Relaxed crystal structures

Mo3Ni3C (Fd-3m), relaxed in revTPSS:
{"group": "Fd-3m", "origin": 2, "cell": {"a": 10.953}, "sites": [["Mo", "48f", 0.4207, 0.125, 0.125], ["Ni", "16c", 0, 0, 0], ["Ni", "32e", 0.208, 0.208, 0.208], ["C", "16d", 0.5, 0.5, 0.5]]}

Mo4Ni2C (Fd-3m), relaxed in r2SCAN:
{"group": "Fd-3m", "origin": 2, "cell": {"a": 11.235}, "sites": [["Mo", "16c", 0, 0, 0], ["Mo", "48f", 0.4353, 0.125, 0.125], ["Ni", "32e", 0.2073, 0.2073, 0.2073], ["C", "16d", 0.5, 0.5, 0.5]]}

Ta3CoAl2C (Fd-3m), relaxed in r2SCAN:
{"group": "Fd-3m", "origin": 2, "cell": {"a": 11.536}, "sites": [["Ta", "48f", 0.4359, 0.125, 0.125], ["Co", "16c", 0, 0, 0], ["Al", "32e", 0.2065, 0.2065, 0.2065], ["C", "16d", 0.5, 0.5, 0.5]]}

Hf3Zn3C (Fd-3m), relaxed in r2SCAN:
{"group": "Fd-3m", "origin": 2, "cell": {"a": 12.036}, "sites": [["Hf", "48f", 0.4354, 0.125, 0.125], ["Zn", "16c", 0, 0, 0], ["Zn", "32e", 0.206, 0.206, 0.206], ["C", "16d", 0.5, 0.5, 0.5]]}

Hf3CoAl2C (Fd-3m), relaxed in r2SCAN:
{"group": "Fd-3m", "origin": 2, "cell": {"a": 11.937}, "sites": [["Hf", "48f", 0.4264, 0.125, 0.125], ["Co", "16c", 0, 0, 0], ["Al", "32e", 0.2041, 0.2041, 0.2041], ["C", "16d", 0.5, 0.5, 0.5]]}
